Relaxed crystal structures

Sr2InTaO6 (P21/c), relaxed in HSE06:
{"group": "P2_1/n", "cell": {"a": 5.724, "b": 5.765, "c": 8.109, "beta": 90.07}, "sites": [["Sr", "4e", 0.9938, 0.0302, 0.2495], ["In", "2c", 0.5, 0, 0.5], ["Ta", "2b", 0.5, 0, 0], ["O", "4e", 0.0695, 0.4831, 0.2608], ["O", "4e", 0.7041, 0.2737, 0.0378], ["O", "4e", 0.2267, 0.2057, 0.9648]]}

AgInSi2O6 (C2/c), relaxed in HSE06:
{"group": "C2/c", "cell": {"a": 10.032, "b": 9.302, "c": 5.406, "beta": 107.24}, "sites": [["Ag", "4e", 0, 0.3013, 0.25], ["In", "4e", 0, 0.8914, 0.25], ["Si", "8f", 0.2903, 0.084, 0.2397], ["O", "8f", 0.1201, 0.0727, 0.1449], ["O", "8f", 0.3553, 0.241, 0.3066], ["O", "8f", 0.3452, 0.0119, 0.0088]]}

Mg2InSbO6 (R3), relaxed in r2SCAN:
{"group": "R3", "cell": {"a": 5.248, "c": 14.098}, "sites": [["Sb", "3a", 0, 0, 0.159], ["Mg", "3a", 0, 0, 0.3657], ["In", "3a", 0, 0, 0.6492], ["Mg", "3a", 0, 0, 0.8601], ["O", "9b", 0.2952, 0.0105, 0.2537], ["O", "9b", 0.6784, 0.9836, 0.7595]]}

LuY2In3O9 (P63cm), relaxed in HSE06:
{"group": "P6_3cm", "cell": {"a": 6.26, "c": 12.21}, "sites": [["Lu", "2a", 0, 0, 0.273], ["Y", "4b", "1/3", "2/3", 0.2383], ["In", "6c", 0.3322, 0, 0.0034], ["O", "6c", 0.3022, 0, 0.1748], ["O", "6c", 0.6402, 0, 0.3335], ["O", "2a", 0, 0, 0.4692], ["O", "4b", "1/3", "2/3", 0.0312]]}

DyY2In3O9 (P63cm), relaxed in HSE06:
{"group": "P6_3cm", "cell": {"a": 6.28, "c": 12.237}, "sites": [["Dy", "2a", 0, 0, 0.2718], ["Y", "4b", "1/3", "2/3", 0.2361], ["In", "6c", 0.3335, 0, 0.0014], ["O", "6c", 0.3063, 0, 0.1725], ["O", "6c", 0.6379, 0, 0.332], ["O", "2a", 0, 0, 0.4696], ["O", "4b", "1/3", "2/3", 0.0287]]}

GdY2In3O9 (P63cm), relaxed in r2SCAN:
{"group": "P6_3cm", "cell": {"a": 6.31, "c": 12.304}, "sites": [["Gd", "2a", 0, 0, 0.271], ["Y", "4b", "1/3", "2/3", 0.235], ["In", "6c", 0.3346, 0, 0.0004], ["O", "6c", 0.3098, 0, 0.1712], ["O", "6c", 0.6344, 0, 0.3315], ["O", "2a", 0, 0, 0.471], ["O", "4b", "1/3", "2/3", 0.0281]]}

LaY2In3O9 (P63cm), relaxed in r2SCAN:
{"group": "P6_3cm", "cell": {"a": 6.383, "c": 12.367}, "sites": [["La", "2a", 0, 0, 0.2685], ["Y", "4b", "1/3", "2/3", 0.2339], ["In", "6c", 0.338, 0, 0.9991], ["O", "6c", 0.3231, 0, 0.1692], ["O", "6c", 0.6271, 0, 0.3314], ["O", "2a", 0, 0, 0.4784], ["O", "4b", "1/3", "2/3", 0.0254]]}

LaY2In3O9 (P63cm), relaxed in HSE06:
{"group": "P6_3cm", "cell": {"a": 6.372, "c": 12.342}, "sites": [["La", "2a", 0, 0, 0.2685], ["Y", "4b", "1/3", "2/3", 0.2345], ["In", "6c", 0.338, 0, 0.9994], ["O", "6c", 0.3238, 0, 0.1694], ["O", "6c", 0.6286, 0, 0.3315], ["O", "2a", 0, 0, 0.4784], ["O", "4b", "1/3", "2/3", 0.0244]]}

LaY2In3O9 (P63), relaxed in HSE06:
{"group": "P6_3", "cell": {"a": 6.375, "c": 12.315}, "sites": [["Y", "2a", 0, 0, 0.272], ["La", "2b", "1/3", "2/3", 0.2424], ["Y", "2b", "1/3", "2/3", 0.7381], ["In", "6c", 0.3306, -0.0015, 0.0026], ["O", "6c", 0.3115, 0.0162, 0.1717], ["O", "6c", 0.6585, 0.0172, 0.3339], ["O", "2a", 0, 0, 0.4724], ["O", "2b", "1/3", "2/3", 0.0283], ["O", "2b", "1/3", "2/3", 0.5156]]}

LaY2In3O9 (Pnma), relaxed in HSE06:
{"group": "Pnma", "cell": {"a": 5.833, "b": 24.537, "c": 5.547}, "sites": [["La", "4c", 0.058, 0.25, 0.9844], ["Y", "8d", 0.0625, 0.583, 0.9767], ["In", "4b", 0, 0, 0.5], ["In", "8d", -0.001, 0.337, 0.5051], ["O", "4c", 0.4597, 0.25, 0.1062], ["O", "8d", 0.4279, 0.5811, 0.1461], ["O", "8d", 0.306, 0.974, 0.6918], ["O", "8d", 0.3101, 0.315, 0.6852], ["O", "8d", 0.3054, 0.6412, 0.6927]]}
